Relaxed surfaces of Fe13Ga3 (Amm2)

Miller indices refer to the conventional cell with roughly a = 8.2 Å, b = 5.7 Å, c = 8.2 Å. A slab's termination, or an adsorbate's site, needn't be the most stable one. Unless it was free, the lattice is the bulk crystal's, which may come from another functional.

A (211) slab (52 Fe and 12 Ga atoms, net moment 138.7 μB), relaxed in r2SCAN with the first 22 atoms held:
64
Lattice="5.0343 0 0 -1.4244 12.4654 0 0 0 26.5249" pbc="T T F"
Ga 1.653 2.172 11.703
Fe 4.192 2.196 11.714
Fe 0.962 8.456 11.745
Ga 3.458 8.463 11.77
Fe 1.089 4.569 12.389
Ga 3.643 4.577 12.382
Fe 0.094 10.644 12.526
Fe 2.601 10.722 12.459
Fe 0.078 6.666 13.244
Fe 0.769 0.428 13.254
Fe 3.308 0.466 13.281
Fe 2.574 6.688 13.286
Fe 2.718 2.781 13.946
Fe 0.151 2.767 13.959
Fe 1.793 8.915 14.032
Fe -0.716 8.837 14.1
Fe 4.192 4.912 14.832
Fe 0.962 11.118 14.801
Ga 3.458 11.094 14.79
Ga 1.653 4.919 14.857
Ga 1.838 1.033 15.469
Fe 4.318 1.026 15.475
Fe 2.772 1.426 7.206
Fe 0.17 1.317 7.253
Fe 1.435 9.884 7.873
Fe 4.297 3.485 7.972
Fe 1.765 3.557 7.966
Fe 3.833 9.882 7.962
Ga 3.283 5.726 8.406
Ga 0.245 12.001 8.507
Fe 0.781 5.689 8.685
Fe 2.771 11.991 8.673
Fe 2.813 8.022 9.243
Ga 0.332 8.111 9.215
Fe 0.843 1.765 9.404
Fe 3.354 1.735 9.473
Fe 0.069 3.988 10.228
Fe 2.579 4 10.188
Fe 1.914 10.191 10.184
Fe -0.603 10.263 10.209
Fe -0.6 6.319 10.778
Fe 1.889 6.308 10.857
Fe 1.082 12.374 10.984
Fe 3.595 12.459 10.959
Fe 3.333 7.118 15.624
Fe 0.813 7.184 15.558
Fe 3.308 3.129 16.311
Fe 2.526 9.34 16.343
Fe 0.029 9.387 16.339
Fe 0.763 3.123 16.368
Fe 2.032 11.703 17.043
Fe 2.473 5.325 17.148
Fe -0.044 5.382 17.08
Fe -0.422 11.717 17.102
Fe 2.468 1.392 17.878
Fe -0.808 7.612 17.935
Ga 1.691 7.577 17.993
Ga -0.082 1.295 18.113
Fe 0.933 9.989 18.42
Fe 1.546 3.564 18.606
Fe 4.065 3.607 18.578
Ga 3.485 10.037 18.582
Fe 0.571 5.737 19.33
Fe 3.166 5.761 19.292

A (122) slab (65 Fe and 15 Ga atoms, net moment 173.1 μB), relaxed in r2SCAN with the first 32 atoms held:
80
Lattice="5.0343 0 0 1.805 17.0368 0 0 0 26.04" pbc="T T F"
Fe 1.955 5.26 10.902
Fe 4.523 5.265 10.884
Fe 2.893 13.79 10.863
Ga 5.448 13.792 10.854
Fe 2.574 2.913 11.582
Fe 5.113 2.96 11.584
Ga 3.458 11.405 11.591
Fe 5.997 11.43 11.587
Fe 0.796 0.658 12.095
Fe 1.793 9.164 12.139
Fe 3.324 0.63 12.194
Fe 4.319 9.136 12.239
Fe 5.113 6.848 12.7
Fe 2.574 6.889 12.723
Ga 3.458 15.425 12.745
Fe 5.997 15.406 12.728
Fe 1.089 4.623 13.122
Ga 3.643 4.626 13.113
Fe 4.523 13.135 13.143
Fe 1.955 13.13 13.161
Fe 4.192 2.264 13.846
Fe 2.574 10.784 13.841
Fe 5.113 10.831 13.843
Ga 1.653 2.238 13.85
Fe 5.831 8.529 14.354
Fe 6.827 17.034 14.398
Fe 3.324 8.5 14.453
Fe 4.319 17.006 14.498
Fe 4.192 6.239 14.987
Ga 1.653 6.259 15.004
Fe 5.113 14.718 14.959
Fe 2.574 14.759 14.982
Ga 5.243 12.698 7.086
Fe 2.71 12.733 7.21
Fe 3.577 10.512 7.697
Fe 6.116 10.416 7.76
Fe 4.486 8.238 8.208
Ga 5.233 16.683 8.241
Fe 1.952 8.154 8.304
Ga 5.639 5.949 8.434
Fe 2.694 16.688 8.352
Fe 6.397 14.454 8.567
Fe 3.807 14.435 8.687
Fe 3.105 5.841 8.771
Ga 3.373 3.436 9.245
Fe 4.365 12.09 9.346
Fe 0.849 3.626 9.394
Fe 1.87 12.128 9.358
Fe 1.878 1.331 9.856
Fe 4.444 1.29 9.859
Fe 2.622 9.822 9.862
Fe 5.145 9.799 9.951
Fe 0.991 7.535 10.468
Ga 3.503 7.578 10.508
Fe 1.875 16.013 10.476
Fe 4.359 16.075 10.484
Ga 3.633 12.498 15.333
Fe 2.695 3.965 15.408
Fe 5.163 3.969 15.399
Fe 6.122 12.507 15.45
Fe 3.239 1.676 16.082
Ga 1.638 10.084 16.094
Fe 4.185 10.153 16.109
Fe 0.672 1.605 16.167
Fe 5.055 7.875 16.627
Fe 5.885 16.403 16.582
Fe 2.545 7.837 16.72
Fe 3.367 16.356 16.674
Fe 3.274 5.542 17.182
Fe 4.252 14.11 17.162
Fe 0.702 5.541 17.285
Fe 4.333 3.347 17.549
Ga 1.707 14.194 17.49
Fe 2.673 11.843 17.571
Fe 5.175 11.822 17.63
Ga 1.801 3.298 17.672
Fe 3.272 9.506 18.271
Fe 5.778 9.474 18.379
Fe 1.698 7.237 18.843
Fe 4.238 7.237 18.753

A (122) slab (65 Fe and 15 Ga atoms, net moment 173.1 μB), relaxed in r2SCAN with the first 32 atoms held:
80
Lattice="5.0343 0 0 1.805 17.0368 0 0 0 25.8269" pbc="T T F"
Fe 0.796 0.658 10.954
Fe 1.793 9.164 10.998
Fe 3.324 0.63 11.053
Fe 4.319 9.136 11.098
Fe 5.113 6.848 11.559
Fe 2.574 6.889 11.582
Ga 3.458 15.425 11.604
Fe 5.997 15.406 11.587
Fe 1.089 4.623 11.981
Ga 3.643 4.626 11.972
Fe 1.955 13.13 12.02
Fe 4.523 13.135 12.002
Ga 1.653 2.238 12.709
Fe 4.192 2.264 12.705
Fe 2.574 10.784 12.7
Fe 5.113 10.831 12.702
Fe 5.831 8.529 13.213
Fe 3.324 8.5 13.312
Fe 6.827 17.034 13.257
Fe 4.319 17.006 13.357
Fe 4.192 6.239 13.846
Fe 5.113 14.718 13.818
Fe 2.574 14.759 13.841
Ga 1.653 6.259 13.863
Ga 3.643 12.496 14.23
Fe 6.123 12.493 14.24
Fe 2.718 3.969 14.261
Fe 5.185 3.964 14.279
Fe 0.769 1.617 14.959
Fe 3.308 1.664 14.961
Ga 1.653 10.108 14.968
Fe 4.192 10.134 14.964
Ga 5.264 16.663 7.08
Fe 2.732 16.671 7.204
Fe 6.42 14.431 7.482
Fe 3.825 14.468 7.642
Fe 4.428 12.092 8.128
Ga 3.443 3.566 8.227
Fe 0.906 3.531 8.311
Fe 1.914 12.132 8.283
Fe 1.888 1.304 8.744
Fe 4.444 1.304 8.702
Fe 2.457 9.755 8.718
Fe 5.02 9.796 8.872
Ga 3.512 7.505 9.201
Fe 1.898 16.015 9.334
Fe 0.987 7.542 9.394
Fe 4.394 16.086 9.355
Fe 4.616 5.276 9.679
Ga 5.457 13.807 9.713
Fe 2.021 5.249 9.786
Fe 2.904 13.77 9.751
Ga 3.45 11.389 10.429
Fe 5.983 11.422 10.421
Fe 2.567 2.901 10.455
Fe 5.115 2.946 10.464
Fe 5.054 7.869 15.488
Fe 3.351 16.361 15.543
Fe 5.868 16.393 15.453
Fe 2.553 7.841 15.593
Fe 3.298 5.527 16.063
Ga 1.676 14.118 16.129
Fe 4.219 14.117 16.097
Fe 0.724 5.559 16.156
Fe 4.354 3.28 16.466
Fe 2.683 11.812 16.513
Fe 5.167 11.825 16.513
Ga 1.849 3.395 16.611
Fe 2.344 0.949 17.112
Fe 3.278 9.538 17.192
Ga 4.835 0.913 17.325
Fe 5.752 9.475 17.273
Fe 4.274 7.256 17.619
Fe 1.724 7.224 17.708
Fe 5.124 15.728 17.666
Fe 2.656 15.739 17.815
Fe 3.281 13.386 18.215
Fe 5.736 13.393 18.341
Fe 4.331 11.204 18.662
Ga 1.818 11.143 18.809

A (101) slab (52 Fe and 12 Ga atoms, net moment 140.1 μB), relaxed in r2SCAN with the first 24 atoms held:
64
Lattice="5.7022 0 0 0 11.6577 0 0 0 25.6151" pbc="T T F"
Ga 0 0.271 11.234
Fe 2.851 0.208 11.296
Fe 0 2.961 11.421
Fe 0 5.896 11.435
Ga 0 8.741 11.441
Ga 2.851 2.975 11.504
Fe 2.851 5.824 11.506
Fe 2.851 8.824 11.457
Fe 1.439 10.426 12.717
Fe 4.263 10.426 12.717
Fe 1.429 1.498 12.928
Fe 4.274 1.498 12.928
Fe 1.335 4.383 12.928
Fe 4.367 4.383 12.928
Fe 1.423 7.298 12.898
Fe 4.28 7.298 12.898
Ga 2.851 8.975 14.148
Fe 0 8.912 14.211
Fe 2.851 0.007 14.336
Fe 2.851 2.943 14.349
Ga 0 0.021 14.419
Fe 0 2.871 14.42
Ga 2.851 5.788 14.355
Fe 0 5.871 14.371
Fe 1.265 10.139 7.15
Fe 4.437 10.139 7.15
Fe 1.48 7.567 7.186
Fe 4.223 7.567 7.186
Fe 1.37 1.473 7.273
Fe 4.332 1.473 7.273
Ga 2.851 3.387 8.106
Fe 0 3.237 8.384
Ga 0 5.895 8.388
Fe 2.851 5.936 8.512
Ga 2.851 11.575 8.534
Fe 0 0.003 8.59
Fe 2.851 8.856 8.61
Fe 0 8.759 8.678
Fe 1.426 1.74 9.735
Fe 4.276 1.74 9.735
Fe 1.418 4.478 9.994
Fe 4.284 4.478 9.994
Fe 1.5 7.292 10.031
Fe 4.202 7.292 10.031
Fe 1.43 10.249 10.058
Fe 4.272 10.249 10.058
Fe 1.389 7.448 15.638
Fe 4.313 7.448 15.638
Fe 1.489 1.436 15.813
Fe 4.213 1.436 15.813
Fe 1.415 10.217 15.828
Fe 4.287 10.217 15.828
Fe 1.422 4.355 15.895
Fe 4.28 4.355 15.895
Fe 2.851 6.037 17.124
Fe 0 8.721 17.116
Fe 0 11.647 17.107
Fe 2.851 11.585 17.166
Fe 2.851 2.806 17.262
Ga 0 6.138 17.258
Ga 2.851 8.742 17.26
Ga 0 2.613 17.438
Fe 1.431 4.455 18.382
Fe 4.271 4.455 18.382

A (211) slab (52 Fe and 12 Ga atoms, net moment 139.1 μB), relaxed in r2SCAN with the first 24 atoms held:
64
Lattice="5.0343 0 0 -1.4244 12.4654 0 0 0 25.827" pbc="T T F"
Fe 0.962 5.739 11.011
Ga 3.458 5.716 11.001
Fe 2.767 11.999 11.043
Ga 0.229 12.007 11.068
Ga 0.414 8.12 11.68
Fe 2.893 8.113 11.686
Fe 3.324 1.722 11.824
Fe 0.796 1.8 11.756
Fe 1.883 10.21 12.541
Fe 0.078 4.01 12.579
Fe 2.574 3.971 12.552
Fe -0.656 10.231 12.583
Fe -0.511 6.325 13.244
Fe 1.955 6.311 13.256
Fe 3.598 12.459 13.33
Fe 1.089 12.381 13.398
Ga 1.653 2.172 14.088
Fe 4.192 2.196 14.098
Fe 0.962 8.456 14.13
Ga 3.458 8.463 14.155
Fe 1.089 4.569 14.773
Ga 3.643 4.577 14.767
Fe 2.601 10.722 14.843
Fe 0.094 10.644 14.911
Fe 4.709 1.015 7.197
Fe 2.097 0.992 7.259
Fe 1.172 6.995 7.317
Fe 3.662 7.101 7.338
Ga 3.578 3.205 7.733
Ga 0.125 9.257 7.721
Fe 1.056 3.073 8.033
Fe 2.657 9.221 8.009
Fe -0.373 11.568 8.533
Ga 2.18 11.664 8.494
Fe 2.516 5.266 8.645
Fe 0.033 5.25 8.744
Fe 0.14 1.264 9.493
Fe 2.656 1.358 9.505
Fe -0.643 7.528 9.489
Fe 1.878 7.52 9.527
Fe 1.239 9.873 10.088
Fe 3.721 9.853 10.155
Fe 4.305 3.45 10.267
Fe 1.782 3.542 10.286
Fe 0.104 6.686 15.619
Fe 0.771 0.419 15.672
Fe 3.296 0.46 15.661
Fe 2.598 6.672 15.674
Fe 0.106 2.755 16.288
Fe 2.631 2.764 16.321
Fe -0.735 8.867 16.443
Fe 1.781 8.925 16.378
Fe 4.368 4.936 17.222
Fe 1.01 11.128 17.225
Ga 3.5 11.103 17.261
Ga 1.84 4.979 17.418
Fe 4.296 1.036 17.804
Fe 3.382 7.126 17.927
Fe 0.844 7.209 17.901
Ga 1.81 0.949 18.044
Fe 3.277 3.109 18.519
Fe 0.673 3.106 18.558
Fe -0.063 9.325 18.602
Fe 2.387 9.291 18.64

A (102) slab (39 Fe and 9 Ga atoms, net moment 104.3 μB), relaxed in r2SCAN with the first 16 atoms held:
48
Lattice="5.7022 0 0 -2.8511 9.1792 0 0 0 24.4145" pbc="T T F"
Fe 1.429 3.662 10.794
Fe 4.274 3.662 10.794
Fe 0 8.26 10.771
Ga 2.851 8.299 10.845
Ga 0 5.65 11.447
Fe 2.851 5.61 11.526
Fe 1.516 0.908 11.748
Fe 4.186 0.908 11.748
Fe 2.851 2.776 12.644
Ga 0 2.693 12.656
Fe -1.429 7.352 12.664
Fe 1.429 7.352 12.664
Fe -1.439 4.696 13.33
Fe 1.439 4.696 13.33
Fe 0 9.127 13.643
Fe 2.851 9.172 13.553
Fe 0 0.959 7.229
Ga 2.851 1.035 7.163
Fe -1.272 5.437 7.192
Fe 1.272 5.437 7.192
Ga 2.851 7.491 7.528
Fe 0 7.489 7.839
Fe 1.337 2.8 8.053
Fe 4.366 2.8 8.053
Fe 1.414 0.032 8.942
Fe 4.288 0.032 8.942
Fe 0 4.623 9.016
Ga 2.851 4.587 8.961
Fe -1.412 6.595 9.603
Fe 1.412 6.595 9.603
Fe 2.851 1.872 9.877
Fe 0 1.819 9.955
Fe 1.435 1.774 14.523
Fe 4.267 1.774 14.523
Ga 0 6.409 14.533
Fe 2.851 6.396 14.464
Fe 0 3.738 15.176
Ga 2.851 3.76 15.194
Fe -1.469 8.243 15.432
Fe 1.469 8.243 15.432
Fe 0 0.92 16.333
Fe -1.421 5.453 16.373
Fe 1.421 5.453 16.373
Ga 2.851 0.814 16.62
Fe 1.294 2.909 17.006
Fe 4.409 2.909 17.006
Fe 0 7.299 17.127
Fe 2.851 7.32 17.145

A (113) slab (65 Fe and 15 Ga atoms, net moment 173.3 μB), relaxed in r2SCAN with the first 30 atoms held:
80
Lattice="9.5065 0 0 4.3761 8.5578 0 0 0 25.9954" pbc="T T F"
Fe 3.831 1.384 10.833
Fe 8.592 1.434 10.824
Fe 10.767 5.703 10.842
Fe 4.643 7.828 10.818
Fe 9.5 7.83 10.812
Ga 6.006 5.719 10.871
Fe 5.21 3.241 11.832
Fe 9.974 3.256 11.782
Ga 1.63 0.993 12.036
Fe 6.391 1.022 12.021
Fe 3.831 5.341 12.036
Fe 8.592 5.304 12
Fe 7.371 7.443 12.085
Fe 12.021 7.442 12.09
Ga 7.814 2.902 12.947
Fe 3.057 2.891 12.983
Fe 4.216 0.71 13.205
Fe 8.961 0.66 13.214
Fe 6.391 4.979 13.224
Fe 5.124 7.106 13.193
Fe 9.773 7.104 13.199
Ga 11.136 4.995 13.252
Fe 5.598 2.533 14.163
Fe 10.34 2.517 14.213
Fe 2.015 0.299 14.402
Ga 6.76 0.27 14.417
Fe 4.216 4.58 14.381
Fe 8.961 4.617 14.417
Fe 7.645 6.718 14.471
Fe 12.501 6.719 14.466
Fe 4.553 4.694 7.194
Ga 10.409 2.469 7.342
Fe 2.187 0.279 7.396
Fe 6.859 0.259 7.438
Fe 12.708 6.749 7.41
Fe 7.856 6.815 7.416
Fe 5.679 2.441 7.489
Ga 7.138 4.436 7.996
Fe 2.31 4.4 8.16
Ga 10.33 6.429 8.303
Fe 8.141 2.132 8.406
Fe 3.384 2.167 8.442
Fe 5.64 6.513 8.412
Fe 4.61 0.04 8.481
Fe 9.474 0.082 8.46
Fe 4.897 3.916 9.388
Fe 9.569 4.004 9.384
Fe 3.494 6.006 9.643
Fe 1.239 1.771 9.678
Fe 8.213 6.094 9.653
Fe 11.742 8.116 9.68
Fe 6.871 8.191 9.741
Ga 6.052 1.664 9.75
Ga 2.694 3.643 10.541
Fe 7.448 3.629 10.546
Ga 3.403 2.19 15.32
Fe 8.216 2.186 15.379
Fe 10.255 6.403 15.54
Fe 9.344 0.009 15.572
Ga 6.74 4.272 15.6
Fe 11.519 4.255 15.585
Fe 5.422 6.408 15.598
Fe 8.923 8.514 15.593
Fe 5.984 1.821 16.518
Fe 1.252 1.722 16.682
Fe 9.414 3.828 16.782
Fe 3.29 5.949 16.79
Fe 8.164 5.949 16.816
Fe 4.599 3.834 16.858
Fe 11.527 8.131 16.897
Ga 6.793 8.053 17.046
Fe 3.808 1.612 17.732
Ga 8.516 1.571 17.837
Fe 5.857 5.704 17.834
Fe 10.562 5.803 17.832
Fe 4.394 7.853 17.826
Fe 7.095 3.569 17.947
Fe 9.264 7.903 17.865
Ga 2.314 3.655 18.042
Fe 6.17 1.252 18.745

A (302) slab (65 Fe and 15 Ga atoms, net moment 174.9 μB), relaxed in r2SCAN with the first 28 atoms held:
80
Lattice="5.7022 0 0 -2.8511 14.899 0 0 0 25.5308" pbc="T T F"
Fe -1.439 11.112 10.889
Fe 1.439 11.112 10.889
Fe 2.851 3.454 11.026
Fe 0 3.369 11.082
Ga 2.851 6.243 11.589
Fe 0 6.321 11.62
Fe -1.429 13.748 11.63
Fe 1.429 13.748 11.63
Ga 2.851 9.409 12.009
Fe 0 9.335 12.058
Fe 1.516 1.678 12.195
Fe 4.186 1.678 12.195
Fe 1.429 4.542 12.736
Fe 4.274 4.542 12.736
Fe 2.851 12.01 12.719
Ga 0 12.008 12.803
Fe -1.412 7.646 13.169
Fe 1.412 7.646 13.169
Fe 2.851 14.886 13.307
Fe 0 14.802 13.362
Ga 0 2.776 13.869
Fe 2.851 2.855 13.9
Fe -1.423 10.282 13.911
Fe 1.423 10.282 13.911
Ga 0 5.943 14.29
Fe 2.851 5.869 14.338
Fe -1.516 13.11 14.475
Fe 1.516 13.11 14.475
Fe 1.364 5.932 7.194
Fe 4.338 5.932 7.194
Ga 0 1.388 7.536
Fe 2.851 1.386 7.649
Fe -1.576 8.479 7.668
Fe 1.576 8.479 7.668
Ga 2.851 4.051 8.03
Fe 0 4.043 8.167
Fe -1.625 11.528 8.197
Fe 1.625 11.528 8.197
Fe -1.443 14.463 8.529
Fe 1.443 14.463 8.529
Fe 0 6.94 8.835
Fe 2.851 6.823 8.883
Ga 0 9.763 9.223
Fe 1.458 2.341 9.346
Fe 4.244 2.341 9.346
Fe 2.851 9.757 9.342
Ga 0 12.845 9.702
Fe 2.851 12.806 9.82
Fe 1.347 5.105 9.915
Fe 4.356 5.105 9.915
Fe 2.851 0.555 10.41
Ga 0 0.587 10.484
Fe -1.411 8.043 10.495
Fe 1.411 8.043 10.495
Fe 1.428 1.101 15.048
Fe 4.274 1.101 15.048
Fe 0 8.565 14.978
Ga 2.851 8.563 15.057
Fe 1.468 4.104 15.481
Fe 4.234 4.104 15.481
Fe 2.851 11.395 15.619
Fe 0 11.451 15.58
Ga 0 14.191 16.121
Fe 2.851 14.252 16.129
Fe 1.45 6.842 16.187
Fe 4.252 6.842 16.187
Fe 0 2.369 16.658
Fe -1.361 9.697 16.724
Fe 1.361 9.697 16.724
Ga 2.851 2.415 16.865
Fe 2.851 5.092 17.152
Ga 0 5.098 17.275
Fe -1.445 12.559 17.343
Fe 1.445 12.559 17.343
Fe 1.298 0.53 17.698
Fe 4.404 0.53 17.698
Fe 0 7.913 17.742
Fe 2.851 8.07 17.717
Fe 0 10.767 18.334
Ga 2.851 10.762 18.396
